Relaxed structures: Fm-3m YSb(100) on Fm-3m PbS(100)

5 cells of YSb(100) on 5 of PbS(100), with [03-1] along [01-3]; the film is strained by −4.0% and −4.0% in the plane and +0.7% along its normal. The learned potential PET-MAD placed the film on the substrate, for up to three pairs of terminations. DFT then relaxed up to 6 Å on each side of the interface, with the rest of the substrate held and the rest of the film rigid, and the same atoms of each slab alone.

The interface (40 Pb, 40 S, 20 Sb and 20 Y atoms), relaxed in r2SCAN+rVV10:
120
Lattice="4.2033 8.4066 0 -8.4066 4.2033 0 0 0 48" pbc="T T F"
Pb -2.097 2.104 7.187
S -8.4 4.211 7.233
S -4.197 4.211 7.233
S 0.006 4.211 7.233
Pb -6.3 6.307 7.187
Pb -2.097 6.307 7.187
Pb 2.106 6.307 7.187
S -4.197 8.414 7.233
S 0.006 8.414 7.233
Pb -2.097 10.511 7.187
S -2.096 2.099 9.964
Pb -4.201 4.201 10.008
Pb 0.003 4.201 10.008
S -6.3 6.302 9.964
S -2.096 6.302 9.964
S 2.107 6.302 9.964
Pb -4.201 8.404 10.008
Pb 0.003 8.404 10.008
S -2.096 10.505 9.964
Pb -4.201 12.607 10.008
S 0 0 13.117
Pb -2.102 2.102 13.117
S -4.203 4.203 13.117
S 0 4.203 13.117
Pb -6.305 6.305 13.117
Pb -2.102 6.305 13.117
Pb 2.102 6.305 13.117
S -4.203 8.407 13.117
S 0 8.407 13.117
Pb -2.102 10.508 13.117
Pb 0 0 16.089
S -2.102 2.102 16.089
Pb -4.203 4.203 16.089
Pb 0 4.203 16.089
S -6.305 6.305 16.089
S -2.102 6.305 16.089
S 2.102 6.305 16.089
Pb -4.203 8.407 16.089
Pb 0 8.407 16.089
S -2.102 10.508 16.089
S 0 0 19.061
Pb -2.102 2.102 19.061
S -4.203 4.203 19.061
S 0 4.203 19.061
Pb -6.305 6.305 19.061
Pb -2.102 6.305 19.061
Pb 2.102 6.305 19.061
S -4.203 8.407 19.061
S 0 8.407 19.061
Pb -2.102 10.508 19.061
Pb 0 0 22.034
S -2.102 2.102 22.034
Pb -4.203 4.203 22.034
Pb 0 4.203 22.034
S -6.305 6.305 22.034
S -2.102 6.305 22.034
S 2.102 6.305 22.034
Pb -4.203 8.407 22.034
Pb 0 8.407 22.034
S -2.102 10.508 22.034
S 0.001 4.195 25.012
Pb -2.101 10.501 25.038
Pb -2.09 2.106 25.088
Pb -6.317 6.312 25.093
Pb -2.09 6.284 25.084
Pb 2.085 6.286 25.09
S -4.231 4.176 25.163
S -4.178 8.419 25.163
S -0.02 8.424 25.153
S -4.183 12.574 25.174
S -2.049 2.075 27.87
Pb -0.006 4.189 27.946
S -2.118 6.238 27.863
S 2.04 6.319 27.88
S -6.282 6.354 27.884
Pb -4.284 4.263 27.989
Pb -4.127 8.331 27.989
Pb 4.132 8.317 27.994
Pb 0.063 8.473 27.984
S -2.104 10.495 28.221
Y -2.095 10.45 31.066
Sb 0.006 4.142 31.246
Sb -5.873 4.985 31.238
Sb -2.52 7.505 31.23
Sb 0.85 10.022 31.233
Sb -5.036 10.872 31.236
Y -0.424 1.197 31.477
Y -2.939 4.574 31.475
Y 0.44 7.087 31.462
Y -5.455 7.914 31.466
Y 0.008 4.141 34.438
Y -5.88 4.958 34.412
Y -2.512 7.527 34.41
Y 0.824 10.027 34.411
Sb -2.094 10.446 34.434
Y -5.014 10.862 34.411
Sb -0.418 1.2 34.503
Sb -2.933 4.565 34.502
Sb 0.432 7.081 34.496
Sb -5.459 7.919 34.499
Sb 0.008 4.143 37.53
Sb -5.877 4.984 37.53
Sb -2.514 7.506 37.53
Sb 0.849 10.028 37.53
Sb -5.036 10.868 37.53
Y -0.412 1.199 37.628
Y -2.934 4.562 37.628
Y 0.428 7.084 37.628
Y -5.456 7.924 37.628
Y -2.093 10.446 37.628
Y 0.006 4.142 40.536
Y -5.879 4.983 40.536
Y -2.516 7.505 40.536
Y 0.847 10.027 40.536
Y -5.038 10.867 40.536
Sb -0.413 1.2 40.856
Sb -2.935 4.563 40.856
Sb 0.428 7.085 40.856
Sb -5.457 7.925 40.856
Sb -2.094 10.447 40.856

The strained slab of Fm-3m YSb(100) alone (20 Sb and 20 Y atoms), relaxed in r2SCAN+rVV10:
40
Lattice="4.2033 8.4066 0 -8.4066 4.2033 0 0 0 23.04" pbc="T T F"
Sb 0.005 4.133 6.691
Sb -5.88 4.974 6.691
Sb -2.517 7.496 6.691
Sb 0.845 10.018 6.691
Sb -5.039 10.858 6.691
Y -0.415 1.191 6.969
Y -2.937 4.554 6.969
Y 0.425 7.076 6.969
Y -5.459 7.916 6.969
Y -2.097 10.438 6.969
Y 0.005 4.133 9.896
Y -5.88 4.974 9.896
Y -2.517 7.496 9.896
Y 0.846 10.018 9.896
Y -5.039 10.859 9.896
Sb -0.415 1.191 10.005
Sb -2.937 4.554 10.005
Sb 0.426 7.076 10.005
Sb -5.459 7.916 10.005
Sb -2.096 10.438 10.005
Sb 0.005 4.134 13.022
Sb -5.88 4.974 13.022
Sb -2.517 7.496 13.022
Sb 0.846 10.018 13.022
Sb -5.039 10.859 13.022
Y -0.415 1.19 13.12
Y -2.937 4.553 13.12
Y 0.426 7.074 13.12
Y -5.459 7.915 13.12
Y -2.096 10.437 13.12
Y 0.003 4.133 16.028
Y -5.882 4.973 16.028
Y -2.519 7.495 16.028
Y 0.844 10.017 16.028
Y -5.041 10.858 16.028
Sb -0.416 1.191 16.347
Sb -2.938 4.553 16.347
Sb 0.425 7.076 16.347
Sb -5.46 7.916 16.347
Sb -2.097 10.438 16.347
